Relaxed structures from a DFT study of the fcc Rh(111) / one sheet of h-BN / fcc Rh(111) junction

They can include metastable forms and reference structures, such as a clean host or a free molecule. Learned potentials proposed many of the starting structures, and made any amorphous part.

The stack (B16N16Rh130), relaxed in r2SCAN+rVV10 under constraints:
162
Lattice="9.8304 0 0 -4.9152 8.5134 0 0 0 36" pbc="T T F"
Rh 5.671 0.218 6.5
Rh 3.025 0.873 6.5
Rh 0.378 1.528 6.5
Rh 7.562 2.183 6.5
Rh 4.915 2.838 6.5
Rh 2.269 3.493 6.5
Rh -0.378 4.148 6.5
Rh 6.806 4.802 6.5
Rh 4.159 5.457 6.5
Rh 1.512 6.112 6.5
Rh -1.134 6.767 6.5
Rh -3.781 7.422 6.5
Rh 3.403 8.077 6.5
Rh 1.512 0.437 8.666
Rh 8.696 1.091 8.666
Rh 6.049 1.746 8.666
Rh 3.403 2.401 8.666
Rh 0.756 3.056 8.666
Rh -1.89 3.711 8.666
Rh 5.293 4.366 8.666
Rh 2.647 5.021 8.666
Rh 0 5.676 8.666
Rh -2.647 6.33 8.666
Rh 4.537 6.985 8.666
Rh 1.89 7.64 8.666
Rh -0.756 8.295 8.666
Rh 7.184 0.659 10.812
Rh 4.539 1.307 10.825
Rh 1.89 1.958 10.817
Rh -0.748 2.63 10.812
Rh 6.433 3.287 10.817
Rh 3.776 3.934 10.821
Rh 1.126 4.59 10.825
Rh -1.507 5.241 10.814
Rh 5.676 5.891 10.826
Rh 3.013 6.55 10.817
Rh 0.367 7.203 10.818
Rh -2.266 7.842 10.819
Rh 4.916 8.5 10.801
Rh 5.687 0.247 13
Rh 3.04 0.866 12.985
Rh 0.382 1.514 12.953
Rh 7.561 2.192 12.958
Rh 4.911 2.859 12.985
Rh 2.269 3.471 12.985
Rh -0.348 4.12 13.007
Rh 6.783 4.8 12.997
Rh 4.127 5.455 12.998
Rh 1.521 6.118 12.992
Rh -1.124 6.789 12.994
Rh -3.795 7.42 12.975
Rh 3.403 8.083 12.956
Rh 1.516 0.393 15.091
Rh 8.699 1.084 15.06
Rh 3.404 2.36 15.108
Rh -1.885 3.758 15.08
Rh -0.03 5.675 15.086
Rh -2.632 6.356 15.091
Rh 4.528 7.016 15.111
Rh 1.914 7.646 15.102
Rh 6.091 1.82 15.153
Rh 0.709 3.007 15.217
Rh 5.306 4.458 15.191
Rh 2.562 5.005 15.166
Rh -0.703 8.253 15.191
B 4.774 1.549 17.216
B 3.558 3.771 17.151
N 3.535 2.31 17.259
N 1.058 2.316 17.449
N 6.014 2.286 17.36
B 1.033 3.765 17.437
N 2.311 4.49 17.353
N 4.819 4.488 17.379
N 4.747 0.109 17.479
B 2.304 1.593 17.513
B 6.034 3.737 17.533
B 7.227 1.566 17.642
B 2.344 5.872 17.738
N 7.224 0.155 17.802
N 8.431 2.301 17.803
B 4.801 5.892 17.783
N 3.577 6.591 17.84
B 1.087 7.95 17.762
B -0.145 1.619 17.862
B -1.353 8 18.007
N 2.352 0.257 18.088
B -1.388 3.694 18.093
N -0.126 4.39 18.09
N 7.178 4.4 18.144
N 1.112 6.537 18.067
N -0.134 0.246 18.22
N 5.996 6.59 18.219
B -0.115 5.823 18.254
N -1.357 6.567 18.293
B 3.519 7.991 18.266
B -2.615 5.837 18.353
B -3.807 8.044 18.351
Rh 2.898 0.567 20.368
Rh 0.229 1.154 20.4
Rh -0.389 3.813 20.378
Rh 6.723 4.376 20.397
Rh 1.451 5.818 20.438
Rh -3.912 6.98 20.426
Rh 7.456 1.818 20.501
Rh 4.805 2.477 20.489
Rh 2.203 3.146 20.489
Rh 4.046 5.067 20.496
Rh -1.216 6.451 20.456
Rh 3.287 7.722 20.516
Rh 0.659 8.433 20.511
Rh 0.643 2.663 22.548
Rh 1.403 0.051 22.577
Rh 8.599 0.73 22.627
Rh 5.963 1.4 22.619
Rh 3.295 2.025 22.583
Rh 7.878 3.362 22.577
Rh 5.218 4.022 22.582
Rh 2.521 4.679 22.591
Rh -0.103 5.329 22.589
Rh -2.732 5.96 22.598
Rh 4.445 6.623 22.624
Rh 1.778 7.294 22.638
Rh -0.873 7.95 22.59
Rh 7.079 0.306 24.776
Rh 4.434 0.97 24.759
Rh 1.799 1.613 24.752
Rh -0.844 2.265 24.758
Rh 6.328 2.925 24.756
Rh 3.679 3.576 24.763
Rh 1.043 4.223 24.758
Rh -1.603 4.874 24.757
Rh 5.573 5.528 24.764
Rh 2.92 6.182 24.768
Rh 0.274 6.846 24.767
Rh -2.364 7.504 24.756
Rh 4.821 8.156 24.765
Rh 2.928 0.519 26.912
Rh 0.281 1.174 26.912
Rh 7.465 1.829 26.912
Rh 4.818 2.483 26.912
Rh 2.171 3.138 26.912
Rh -0.475 3.793 26.912
Rh 6.709 4.448 26.912
Rh 4.062 5.103 26.912
Rh 1.415 5.758 26.912
Rh -1.231 6.413 26.912
Rh -3.878 7.068 26.912
Rh 3.306 7.722 26.912
Rh 0.659 8.377 26.912
Rh 1.415 0.082 29.079
Rh 8.599 0.737 29.079
Rh 5.952 1.392 29.079
Rh 3.306 2.047 29.079
Rh 0.659 2.702 29.079
Rh 7.843 3.357 29.079
Rh 5.196 4.012 29.079
Rh 2.55 4.666 29.079
Rh -0.097 5.321 29.079
Rh -2.744 5.976 29.079
Rh 4.44 6.631 29.079
Rh 1.793 7.286 29.079
Rh -0.853 7.941 29.079

The stack (B16N16Rh130), relaxed in r2SCAN+rVV10 under constraints:
162
Lattice="9.8304 0 0 -4.9152 8.5134 0 0 0 36" pbc="T T F"
Rh 5.671 0.218 6.5
Rh 3.025 0.873 6.5
Rh 0.378 1.528 6.5
Rh 7.562 2.183 6.5
Rh 4.915 2.838 6.5
Rh 2.269 3.493 6.5
Rh -0.378 4.148 6.5
Rh 6.806 4.802 6.5
Rh 4.159 5.457 6.5
Rh 1.512 6.112 6.5
Rh -1.134 6.767 6.5
Rh -3.781 7.422 6.5
Rh 3.403 8.077 6.5
Rh 1.512 0.437 8.666
Rh 8.696 1.091 8.666
Rh 6.049 1.746 8.666
Rh 3.403 2.401 8.666
Rh 0.756 3.056 8.666
Rh -1.89 3.711 8.666
Rh 5.293 4.366 8.666
Rh 2.647 5.021 8.666
Rh 0 5.676 8.666
Rh -2.647 6.33 8.666
Rh 4.537 6.985 8.666
Rh 1.89 7.64 8.666
Rh -0.756 8.295 8.666
Rh 9.816 0.006 10.821
Rh 7.184 0.655 10.81
Rh 4.54 1.299 10.818
Rh 1.88 1.965 10.81
Rh -0.767 2.623 10.817
Rh 6.431 3.26 10.821
Rh 3.785 3.921 10.81
Rh 1.14 4.593 10.81
Rh -1.506 5.242 10.822
Rh 5.67 5.888 10.822
Rh 3.033 6.558 10.818
Rh 0.39 7.214 10.822
Rh -2.274 7.863 10.822
Rh 2.27 3.495 12.946
Rh 5.64 0.216 12.994
Rh 2.988 0.873 12.993
Rh 0.382 1.535 12.976
Rh 7.575 2.214 12.993
Rh 4.911 2.839 12.973
Rh -0.361 4.183 12.992
Rh 6.827 4.8 12.985
Rh 4.18 5.428 12.992
Rh 1.516 6.11 12.975
Rh -1.141 6.789 12.985
Rh -3.794 7.409 12.985
Rh 3.424 8.053 12.995
Rh 8.67 1.076 15.08
Rh 6.08 1.735 15.079
Rh 3.39 2.429 15.078
Rh 0.786 3.061 15.081
Rh 2.635 4.998 15.079
Rh -2.647 6.332 15.086
Rh 1.888 7.677 15.08
Rh 1.418 0.431 15.171
Rh -1.807 3.66 15.203
Rh 5.349 4.289 15.17
Rh 0.042 5.765 15.17
Rh 4.449 6.944 15.205
Rh -0.75 8.397 15.207
B -1.392 5.58 17.194
B 5.912 5.615 17.198
N -2.645 6.327 17.215
B -2.624 7.786 17.198
N -1.416 4.134 17.416
N 5.923 4.181 17.441
N -0.154 6.306 17.43
N 4.672 6.359 17.418
N -3.871 8.495 17.434
N -1.36 8.489 17.421
B 7.169 3.441 17.583
B -0.135 7.758 17.573
B 4.693 7.785 17.574
B 1.069 1.359 17.834
B -0.192 3.469 17.834
B 4.717 3.514 17.844
B 1.027 5.595 17.828
B 3.486 5.632 17.842
B 3.518 1.364 17.854
N 2.297 2.067 17.905
N 1.027 4.176 17.893
N 3.489 4.223 17.904
N -0.157 2.053 18.113
N 4.728 2.106 18.127
N 2.239 6.309 18.116
N 7.196 2.111 18.188
B 2.27 3.49 18.215
N 1.002 8.443 18.187
N 3.53 8.426 18.187
B 5.948 1.376 18.306
B 8.433 1.361 18.298
B 2.262 7.73 18.3
Rh 5.646 0.137 20.394
Rh 0.372 1.575 20.417
Rh 7.518 2.235 20.394
Rh 4.873 2.793 20.413
Rh 1.567 6.083 20.414
Rh 3.482 8.079 20.394
Rh 3.007 0.836 20.48
Rh 2.269 3.484 20.51
Rh -0.39 4.171 20.482
Rh 6.801 4.832 20.484
Rh 4.195 5.446 20.48
Rh -1.161 6.732 20.486
Rh -3.741 7.4 20.485
Rh 1.482 0.456 22.578
Rh 8.681 1.099 22.577
Rh 6.046 1.715 22.576
Rh 3.401 2.384 22.618
Rh 0.753 3.056 22.619
Rh -1.883 3.694 22.58
Rh 5.287 4.315 22.578
Rh 2.659 5.012 22.617
Rh 0.044 5.681 22.579
Rh -2.645 6.322 22.61
Rh 4.528 6.975 22.578
Rh 1.916 7.638 22.576
Rh -0.748 8.297 22.579
Rh 7.187 0.648 24.746
Rh 6.434 3.27 24.747
Rh 0.377 7.199 24.747
Rh 4.918 8.501 24.747
Rh 4.538 1.294 24.756
Rh 1.888 1.95 24.762
Rh -0.76 2.618 24.756
Rh 3.793 3.921 24.762
Rh 1.133 4.586 24.763
Rh -1.512 5.242 24.756
Rh 5.684 5.884 24.757
Rh 3.036 6.544 24.756
Rh -2.273 7.845 24.756
Rh 5.674 0.212 26.906
Rh 3.028 0.867 26.906
Rh 0.381 1.522 26.906
Rh 7.565 2.177 26.906
Rh 4.918 2.832 26.906
Rh 2.271 3.486 26.906
Rh -0.375 4.141 26.906
Rh 6.808 4.796 26.906
Rh 4.162 5.451 26.906
Rh 1.515 6.106 26.906
Rh -1.131 6.761 26.906
Rh -3.778 7.416 26.906
Rh 3.406 8.071 26.906
Rh 1.515 0.43 29.073
Rh 8.699 1.085 29.073
Rh 6.052 1.74 29.073
Rh 3.406 2.395 29.073
Rh 0.759 3.05 29.073
Rh -1.888 3.705 29.073
Rh 5.296 4.36 29.073
Rh 2.649 5.014 29.073
Rh 0.003 5.669 29.073
Rh -2.644 6.324 29.073
Rh 4.54 6.979 29.073
Rh 1.893 7.634 29.073
Rh -0.753 8.289 29.073

The stack (B16N16Rh130), relaxed in r2SCAN+rVV10 under constraints:
162
Lattice="9.8304 0 0 -4.9152 8.5134 0 0 0 36" pbc="T T F"
Rh 5.671 0.218 6.5
Rh 3.025 0.873 6.5
Rh 0.378 1.528 6.5
Rh 7.562 2.183 6.5
Rh 4.915 2.838 6.5
Rh 2.269 3.493 6.5
Rh -0.378 4.148 6.5
Rh 6.806 4.802 6.5
Rh 4.159 5.457 6.5
Rh 1.512 6.112 6.5
Rh -1.134 6.767 6.5
Rh -3.781 7.422 6.5
Rh 3.403 8.077 6.5
Rh 1.512 0.437 8.666
Rh 8.696 1.091 8.666
Rh 6.049 1.746 8.666
Rh 3.403 2.401 8.666
Rh 0.756 3.056 8.666
Rh -1.89 3.711 8.666
Rh 5.293 4.366 8.666
Rh 2.647 5.021 8.666
Rh 0 5.676 8.666
Rh -2.647 6.33 8.666
Rh 4.537 6.985 8.666
Rh 1.89 7.64 8.666
Rh -0.756 8.295 8.666
Rh 7.174 0.658 10.816
Rh 4.54 1.301 10.817
Rh 1.894 1.956 10.81
Rh -0.766 2.621 10.81
Rh 6.424 3.273 10.826
Rh 3.787 3.925 10.816
Rh 1.14 4.592 10.81
Rh -1.511 5.248 10.817
Rh 5.671 5.895 10.826
Rh 3.025 6.555 10.825
Rh 0.385 7.211 10.817
Rh -2.265 7.857 10.826
Rh 4.907 8.511 10.816
Rh 5.672 0.22 12.963
Rh 2.984 0.861 12.994
Rh 0.368 1.53 12.955
Rh 7.571 2.227 12.994
Rh 4.91 2.849 12.993
Rh 2.275 3.486 12.954
Rh -0.373 4.159 12.955
Rh 6.812 4.828 12.996
Rh 4.176 5.443 12.996
Rh 1.546 6.086 12.995
Rh -1.138 6.758 12.995
Rh -3.804 7.418 12.996
Rh 3.414 8.08 12.994
Rh 8.663 1.097 15.092
Rh 6.057 1.71 15.089
Rh 3.418 2.371 15.092
Rh 0.757 3.058 15.062
Rh 0.02 5.705 15.095
Rh 1.853 7.656 15.088
Rh -0.727 8.324 15.087
Rh 1.46 0.459 15.158
Rh -1.847 3.749 15.158
Rh 5.341 4.308 15.177
Rh 2.656 4.967 15.157
Rh -2.618 6.406 15.178
Rh 4.461 6.977 15.177
B -2.923 5.171 17.269
B 4.424 5.185 17.272
B -4.151 7.33 17.273
B 0.755 3.056 17.354
N -1.703 4.44 17.447
N 5.66 4.436 17.384
N -2.892 6.616 17.385
N 4.411 6.633 17.384
N 0.786 0.237 17.456
N 3.183 4.494 17.453
B -0.46 0.915 17.731
B 1.998 0.952 17.742
N -0.463 2.323 17.671
N 2 2.37 17.674
B -1.691 3.033 17.733
B 3.218 3.076 17.729
N 0.728 4.48 17.659
B -0.492 5.183 17.714
B 1.957 5.188 17.729
B 5.687 3.106 17.99
B -1.755 7.302 17.998
B 3.247 7.275 17.992
N 3.179 0.24 18.14
N 6.933 2.365 18.133
N -0.529 6.571 18.15
N 1.982 6.565 18.132
N 8.183 0.187 18.153
N 4.441 2.412 18.153
N 5.67 0.219 18.356
B 6.943 0.931 18.374
B 4.417 0.966 18.376
B 0.735 7.273 18.372
Rh 2.981 0.783 20.401
Rh 7.504 2.259 20.402
Rh 4.829 2.888 20.368
Rh 1.604 6.116 20.401
Rh -1.142 6.664 20.365
Rh 3.488 8.117 20.368
Rh 5.67 0.215 20.486
Rh 0.388 1.55 20.492
Rh 2.236 3.487 20.491
Rh -0.367 4.119 20.494
Rh 6.773 4.813 20.493
Rh 4.183 5.472 20.492
Rh -3.781 7.385 20.492
Rh 1.507 0.438 22.596
Rh 8.673 1.119 22.58
Rh 6.026 1.748 22.586
Rh 3.383 2.365 22.579
Rh 0.753 3.053 22.625
Rh -1.889 3.708 22.599
Rh 5.277 4.334 22.579
Rh 2.641 5.013 22.596
Rh 0.034 5.674 22.579
Rh -2.617 6.332 22.577
Rh 4.514 7.008 22.577
Rh 1.902 7.652 22.586
Rh -0.752 8.272 22.586
Rh 7.183 0.659 24.75
Rh 4.528 1.306 24.749
Rh 0.381 7.198 24.75
Rh -2.283 7.847 24.75
Rh 1.883 1.954 24.761
Rh -0.763 2.627 24.762
Rh 6.422 3.288 24.751
Rh 3.789 3.925 24.754
Rh 1.142 4.582 24.762
Rh -1.518 5.249 24.754
Rh 5.669 5.892 24.762
Rh 3.037 6.542 24.75
Rh 4.905 8.503 24.754
Rh 5.669 0.217 26.905
Rh 3.022 0.872 26.905
Rh 0.376 1.527 26.905
Rh 7.559 2.182 26.905
Rh 4.913 2.837 26.905
Rh 2.266 3.492 26.905
Rh -0.381 4.147 26.905
Rh 6.803 4.801 26.905
Rh 4.157 5.456 26.905
Rh 1.51 6.111 26.905
Rh -1.137 6.766 26.905
Rh -3.783 7.421 26.905
Rh 3.4 8.076 26.905
Rh 1.51 0.436 29.072
Rh 8.694 1.09 29.072
Rh 6.047 1.745 29.072
Rh 3.4 2.4 29.072
Rh 0.754 3.055 29.072
Rh -1.893 3.71 29.072
Rh 5.291 4.365 29.072
Rh 2.644 5.02 29.072
Rh -0.002 5.675 29.072
Rh -2.649 6.329 29.072
Rh 4.535 6.984 29.072
Rh 1.888 7.639 29.072
Rh -0.759 8.294 29.072

The stack (B16N16Rh129), relaxed in r2SCAN+rVV10 under constraints:
161
Lattice="9.8304 0 0 -4.9152 8.5134 0 0 0 36" pbc="T T F"
Rh 5.671 0.218 6.5
Rh 3.025 0.873 6.5
Rh 0.378 1.528 6.5
Rh 7.562 2.183 6.5
Rh 4.915 2.838 6.5
Rh 2.269 3.493 6.5
Rh -0.378 4.148 6.5
Rh 6.806 4.802 6.5
Rh 4.159 5.457 6.5
Rh 1.512 6.112 6.5
Rh -1.134 6.767 6.5
Rh -3.781 7.422 6.5
Rh 3.403 8.077 6.5
Rh 1.512 0.437 8.666
Rh 8.696 1.091 8.666
Rh 6.049 1.746 8.666
Rh 3.403 2.401 8.666
Rh 0.756 3.056 8.666
Rh -1.89 3.711 8.666
Rh 5.293 4.366 8.666
Rh 2.647 5.021 8.666
Rh 0 5.676 8.666
Rh -2.647 6.33 8.666
Rh 4.537 6.985 8.666
Rh 1.89 7.64 8.666
Rh -0.756 8.295 8.666
Rh 9.826 0.005 10.824
Rh 7.197 0.667 10.82
Rh 4.541 1.314 10.824
Rh 1.876 1.966 10.816
Rh -0.76 2.628 10.813
Rh 6.434 3.264 10.82
Rh 3.777 3.929 10.809
Rh 1.12 4.592 10.81
Rh -1.511 5.232 10.827
Rh 5.679 5.885 10.815
Rh 3.032 6.56 10.8
Rh 0.388 7.209 10.82
Rh -2.266 7.855 10.82
Rh 2.257 3.498 12.949
Rh 5.673 0.237 12.989
Rh 3.01 0.87 12.978
Rh 0.382 1.517 12.985
Rh 7.54 2.181 12.998
Rh 4.878 2.843 12.998
Rh -0.367 4.193 13.011
Rh 6.8 4.81 12.993
Rh 4.159 5.453 12.951
Rh 1.524 6.118 12.962
Rh -1.108 6.783 12.99
Rh -3.762 7.399 12.988
Rh 3.417 8.053 12.993
Rh 1.438 0.417 15.144
Rh 8.663 1.088 15.094
Rh 0.714 3.051 15.085
Rh -1.865 3.686 15.086
Rh 5.293 4.362 15.125
Rh 2.641 5.022 15.064
Rh 4.538 6.94 15.133
Rh 1.926 7.647 15.092
Rh -0.719 8.33 15.107
Rh 6.057 1.81 15.186
Rh 3.307 2.41 15.154
Rh -2.58 6.276 15.155
Rh 0.066 5.666 15.264
B -2.09 7.864 17.133
B 4.11 1.507 17.168
N 4.101 0.046 17.251
N 1.571 0.094 17.331
N -2.083 6.424 17.317
N 2.85 2.223 17.389
N 5.374 2.197 17.407
B -0.808 5.67 17.43
B 5.335 3.659 17.482
B 1.594 1.512 17.552
B 6.503 5.76 17.559
N 0.435 6.402 17.586
N 5.249 6.484 17.584
B 0.397 7.843 17.613
B 5.244 7.902 17.625
N 4.081 4.34 17.692
B 2.865 3.615 17.774
N 8.955 0.073 18.002
B 6.481 1.5 18.009
N 6.512 4.377 17.958
B 4.092 5.742 18.047
N 6.451 0.061 18.145
N 0.41 2.163 18.1
N -0.834 4.356 18.102
B -2.095 3.662 18.205
N 1.663 4.283 18.19
B 2.819 7.875 18.171
B -0.852 1.474 18.259
N 7.716 2.212 18.275
B 0.399 3.602 18.266
B 1.571 5.749 18.276
N 2.849 6.454 18.292
Rh 5.483 0.43 20.327
Rh 0.28 1.789 20.323
Rh 2.073 3.791 20.343
Rh -0.651 4.444 20.321
Rh 6.55 5.034 20.301
Rh 2.855 1.107 20.39
Rh 7.352 2.414 20.396
Rh 4.68 3.065 20.395
Rh 3.961 5.71 20.382
Rh 1.22 6.342 20.421
Rh -1.37 7.044 20.4
Rh -3.948 7.671 20.401
Rh 3.984 0.043 22.484
Rh 1.278 0.685 22.487
Rh 8.505 1.321 22.463
Rh 5.854 1.991 22.479
Rh 3.166 2.681 22.488
Rh 0.524 3.322 22.498
Rh -2.119 3.951 22.493
Rh 5.046 4.649 22.475
Rh 2.422 5.313 22.531
Rh -0.219 5.915 22.508
Rh -2.874 6.559 22.481
Rh 4.291 7.274 22.471
Rh 1.726 7.916 22.493
Rh 9.621 0.261 24.657
Rh 6.967 0.919 24.659
Rh 4.319 1.556 24.662
Rh 1.68 2.216 24.652
Rh -0.976 2.884 24.658
Rh 6.205 3.528 24.659
Rh 3.566 4.183 24.66
Rh 0.911 4.845 24.67
Rh -1.738 5.505 24.654
Rh 5.464 6.15 24.655
Rh 2.813 6.82 24.67
Rh 0.151 7.467 24.663
Rh -2.484 8.115 24.664
Rh 5.455 0.477 26.807
Rh 2.808 1.132 26.807
Rh 0.161 1.787 26.807
Rh 7.345 2.442 26.807
Rh 4.699 3.097 26.807
Rh 2.052 3.752 26.807
Rh -0.595 4.407 26.807
Rh 6.589 5.062 26.807
Rh 3.942 5.716 26.807
Rh 1.296 6.371 26.807
Rh -1.351 7.026 26.807
Rh -3.998 7.681 26.807
Rh 3.186 8.336 26.807
Rh 3.942 0.041 28.974
Rh 1.296 0.696 28.974
Rh 8.479 1.351 28.974
Rh 5.833 2.005 28.974
Rh 3.186 2.66 28.974
Rh 0.54 3.315 28.974
Rh -2.107 3.97 28.974
Rh 5.077 4.625 28.974
Rh 2.43 5.28 28.974
Rh -0.217 5.935 28.974
Rh -2.863 6.59 28.974
Rh 4.32 7.244 28.974
Rh 1.674 7.899 28.974

The stack (B16N16Rh128), relaxed in r2SCAN+rVV10 under constraints:
160
Lattice="9.8304 0 0 -4.9152 8.5134 0 0 0 36" pbc="T T F"
Rh 5.671 0.218 6.5
Rh 3.025 0.873 6.5
Rh 0.378 1.528 6.5
Rh 7.562 2.183 6.5
Rh 4.915 2.838 6.5
Rh 2.269 3.493 6.5
Rh -0.378 4.148 6.5
Rh 6.806 4.802 6.5
Rh 4.159 5.457 6.5
Rh 1.512 6.112 6.5
Rh -1.134 6.767 6.5
Rh -3.781 7.422 6.5
Rh 3.403 8.077 6.5
Rh 1.512 0.437 8.666
Rh 8.696 1.091 8.666
Rh 6.049 1.746 8.666
Rh 3.403 2.401 8.666
Rh 0.756 3.056 8.666
Rh -1.89 3.711 8.666
Rh 5.293 4.366 8.666
Rh 2.647 5.021 8.666
Rh 0 5.676 8.666
Rh -2.647 6.33 8.666
Rh 4.537 6.985 8.666
Rh 1.89 7.64 8.666
Rh -0.756 8.295 8.666
Rh 7.196 0.66 10.798
Rh 4.543 1.314 10.819
Rh 1.89 1.96 10.823
Rh -0.755 2.626 10.823
Rh 6.439 3.287 10.815
Rh 3.781 3.935 10.824
Rh 1.122 4.586 10.819
Rh -1.516 5.244 10.816
Rh 5.679 5.887 10.818
Rh 3.021 6.549 10.816
Rh 0.366 7.208 10.814
Rh -2.267 7.85 10.827
Rh -4.908 8.501 10.813
Rh 5.68 0.23 12.954
Rh 3.046 0.881 13
Rh 0.402 1.505 12.992
Rh 7.56 2.183 12.955
Rh 4.912 2.859 12.985
Rh 2.255 3.482 12.99
Rh -0.362 4.127 12.997
Rh 6.786 4.804 12.998
Rh 4.125 5.456 13
Rh 1.504 6.108 12.966
Rh -1.118 6.807 13.014
Rh -3.775 7.433 12.987
Rh 3.404 8.077 12.95
Rh 8.666 1.062 15.073
Rh 6.088 1.764 15.085
Rh 3.44 2.419 15.105
Rh -1.92 3.708 15.087
Rh -0.035 5.66 15.09
Rh -2.635 6.314 15.091
Rh 4.524 7.019 15.085
Rh 1.905 7.649 15.064
Rh 1.554 0.374 15.187
Rh 0.674 3.019 15.199
Rh 5.297 4.443 15.189
Rh 2.575 5.037 15.169
Rh -0.678 8.269 15.263
B 2.14 1.831 17.161
N 3.416 2.551 17.238
B 3.442 4.019 17.199
N 2.133 0.396 17.401
N 0.894 2.568 17.366
B 0.911 4.013 17.419
N 2.188 4.742 17.356
B -1.503 8.158 17.396
N 4.667 0.378 17.497
B 4.643 1.823 17.521
N 4.685 4.719 17.523
B 2.207 6.109 17.848
B -0.282 1.888 17.929
N 8.281 2.549 18
B 5.825 3.976 17.985
N -0.25 4.644 18.043
B 4.648 6.111 17.958
N -1.489 6.83 18.04
N 3.43 6.843 17.993
B -3.938 8.28 17.997
N 5.785 2.541 18.063
N -3.954 6.849 18.149
N 0.984 6.783 18.104
N -0.26 0.483 18.204
B 7.061 1.846 18.162
B -1.51 3.955 18.165
N 7.069 4.68 18.218
B -2.723 6.121 18.195
B -0.262 6.083 18.169
B 0.889 8.238 18.189
B 3.407 8.255 18.24
N 7.067 0.434 18.34
Rh 0.451 1.509 20.293
Rh 4.982 2.789 20.28
Rh 2.35 3.463 20.338
Rh -0.234 4.15 20.281
Rh 4.195 5.387 20.346
Rh 1.54 6.127 20.323
Rh -1.141 6.801 20.276
Rh -3.749 7.367 20.338
Rh 5.66 0.199 20.358
Rh 3.054 0.887 20.351
Rh 6.861 4.763 20.373
Rh 1.551 0.378 22.444
Rh 8.739 1.062 22.413
Rh 6.171 1.739 22.436
Rh 3.489 2.39 22.433
Rh 0.782 2.997 22.402
Rh -1.816 3.653 22.412
Rh 5.362 4.333 22.438
Rh 2.665 5.047 22.434
Rh 0.037 5.662 22.444
Rh 4.549 6.977 22.429
Rh 1.984 7.663 22.43
Rh -0.672 8.278 22.441
Rh -2.593 6.295 22.466
Rh 7.242 0.642 24.607
Rh 4.58 1.295 24.603
Rh 1.941 1.947 24.608
Rh -0.694 2.603 24.599
Rh 6.482 3.254 24.604
Rh 3.827 3.901 24.602
Rh 1.193 4.563 24.605
Rh -1.453 5.219 24.604
Rh 5.724 5.868 24.61
Rh 3.075 6.529 24.606
Rh 0.427 7.188 24.606
Rh -2.22 7.843 24.611
Rh -4.857 8.491 24.6
Rh 5.725 0.2 26.75
Rh 3.079 0.855 26.75
Rh 0.432 1.51 26.75
Rh 7.616 2.165 26.75
Rh 4.969 2.82 26.75
Rh 2.323 3.475 26.75
Rh -0.324 4.129 26.75
Rh 6.86 4.784 26.75
Rh 4.213 5.439 26.75
Rh 1.566 6.094 26.75
Rh -1.08 6.749 26.75
Rh -3.727 7.404 26.75
Rh 3.457 8.059 26.75
Rh 1.566 0.418 28.916
Rh 8.75 1.073 28.916
Rh 6.104 1.728 28.916
Rh 3.457 2.383 28.916
Rh 0.81 3.038 28.916
Rh -1.836 3.693 28.916
Rh 5.347 4.348 28.916
Rh 2.701 5.003 28.916
Rh 0.054 5.657 28.916
Rh -2.593 6.312 28.916
Rh 4.591 6.967 28.916
Rh 1.945 7.622 28.916
Rh -0.702 8.277 28.916

One of the parted halves (B16N16Rh65), relaxed in r2SCAN+rVV10 with the first 26 atoms held:
97
Lattice="9.8304 0 0 -4.9152 8.5134 0 0 0 36" pbc="T T F"
Rh 5.671 0.218 6.5
Rh 3.025 0.873 6.5
Rh 0.378 1.528 6.5
Rh 7.562 2.183 6.5
Rh 4.915 2.838 6.5
Rh 2.269 3.493 6.5
Rh -0.378 4.148 6.5
Rh 6.806 4.802 6.5
Rh 4.159 5.457 6.5
Rh 1.512 6.112 6.5
Rh -1.134 6.767 6.5
Rh -3.781 7.422 6.5
Rh 3.403 8.077 6.5
Rh 1.512 0.437 8.666
Rh 8.696 1.091 8.666
Rh 6.049 1.746 8.666
Rh 3.403 2.401 8.666
Rh 0.756 3.056 8.666
Rh -1.89 3.711 8.666
Rh 5.293 4.366 8.666
Rh 2.647 5.021 8.666
Rh 0 5.676 8.666
Rh -2.647 6.33 8.666
Rh 4.537 6.985 8.666
Rh 1.89 7.64 8.666
Rh -0.756 8.295 8.666
Rh 7.181 0.656 10.815
Rh 4.539 1.31 10.826
Rh 1.896 1.959 10.821
Rh -0.753 2.621 10.815
Rh 6.43 3.282 10.822
Rh 3.781 3.929 10.835
Rh 1.134 4.583 10.827
Rh -1.506 5.242 10.824
Rh 5.671 5.894 10.826
Rh 3.017 6.546 10.821
Rh 0.373 7.207 10.824
Rh -2.269 7.852 10.823
Rh 4.915 8.51 10.814
Rh 5.681 0.234 12.974
Rh 3.039 0.896 12.993
Rh 0.388 1.524 12.958
Rh 7.562 2.192 12.959
Rh 4.919 2.861 13.016
Rh 2.29 3.477 13.016
Rh -0.367 4.134 12.973
Rh 6.779 4.802 12.994
Rh 4.138 5.448 13.016
Rh 1.528 6.089 12.995
Rh -1.134 6.767 12.971
Rh -3.798 7.42 12.973
Rh 3.396 8.072 12.958
Rh 1.515 0.424 15.082
Rh 8.698 1.092 15.07
Rh 6.1 1.738 15.106
Rh 0.726 3.019 15.103
Rh -1.879 3.721 15.082
Rh -0.029 5.675 15.083
Rh -2.632 6.359 15.084
Rh 4.521 7.031 15.105
Rh 1.88 7.645 15.083
Rh -0.738 8.27 15.083
Rh 3.448 2.349 15.216
Rh 5.316 4.429 15.216
Rh 2.581 5.006 15.215
B 3.792 3.91 17.333
N 3.779 2.458 17.521
N 2.54 4.648 17.52
N 5.057 4.626 17.515
B 2.546 1.763 17.828
B 5.023 1.756 17.816
B 1.313 3.921 17.823
B 6.276 3.903 17.816
B 2.557 6.064 17.823
B 5.043 6.053 17.816
N 1.325 2.499 17.947
N 6.25 2.477 17.933
N 3.805 6.754 17.939
N 2.563 0.375 18.165
N 5.014 0.37 18.154
B 0.106 1.786 18.21
B 7.476 1.778 18.203
B -1.121 3.909 18.212
N -2.36 4.611 18.156
N 0.117 4.622 18.157
B -2.348 6.034 18.215
B 0.109 6.043 18.22
N -3.582 6.737 18.151
N 1.347 6.743 18.164
B -3.581 8.166 18.215
B -1.127 8.166 18.219
B 1.335 8.168 18.213
B 3.798 8.164 18.207
N 0.11 0.364 18.303
N 7.479 0.359 18.298
N -1.126 2.493 18.3
N -1.122 6.747 18.37
